Relaxed point defects in DyTiGe (P4/nmm)

Each is one defect in a periodic cell, named by the atoms that it adds and removes. Nearby atoms may have rearranged, and its site needn't be the most stable one. Unless it was free, the lattice is the bulk crystal's, which may come from another functional.

One Ti vacancy (Dy16Ge16Ti15, net moment 8.6 μB), relaxed in r2SCAN:
47
Lattice="0 -8.0668 7.7162 -8.0668 0 7.7162 -16.1336 -16.1336 15.4325" pbc="T T T"
Ge -0.989 -0.986 1.85
Dy -5.042 -5.036 5.016
Dy -1.027 -5.024 5.024
Dy -5.042 -0.947 5.062
Ti -5.042 -7.058 7.716
Ti -1.045 -7.058 7.687
Ti -7.053 -5.048 7.716
Ti -3.031 -5.048 7.716
Ti -5.042 -3.062 7.746
Ge -9.095 -9.053 9.567
Ge -5.042 -9.066 9.606
Ge -9.095 -5.064 9.567
Ge -5.042 -5.051 9.606
Dy -7.064 -7.058 10.416
Dy -9.057 -13.091 12.74
Dy -13.109 -9.081 12.732
Dy -9.094 -9.092 12.74
Dy -13.109 -13.169 12.778
Ge -11.101 -7.058 13.543
Ge -11.114 -11.112 13.582
Ge -7.036 -11.072 13.582
Ti -9.038 -15.125 15.403
Ti -15.107 -13.127 15.432
Ti -11.111 -13.127 15.432
Ti -9.075 -11.092 15.432
Ti -15.12 -9.069 15.432
Ti -11.098 -9.069 15.432
Ti -13.109 -11.055 15.462
Ge -13.109 -17.205 17.293
Ge -17.122 -13.131 17.283
Ge -13.109 -13.046 17.293
Dy -15.064 -15.125 18.087
Dy -11.153 -15.125 18.087
Dy -15.143 -11.073 18.125
Dy -11.075 -11.073 18.125
Dy -17.123 -17.159 20.456
Ge -15.103 -19.178 21.298
Ge -19.181 -19.139 21.298
Ge -19.096 -15.125 21.288
Ge -15.116 -15.125 21.259
Ti -17.142 -19.159 23.149
Ti -23.173 -17.123 23.149
Ti -19.177 -17.123 23.149
Dy -19.153 -23.192 25.849
Dy -23.209 -19.177 25.841
Dy -19.141 -19.177 25.841
Ge -23.255 -23.192 29.004
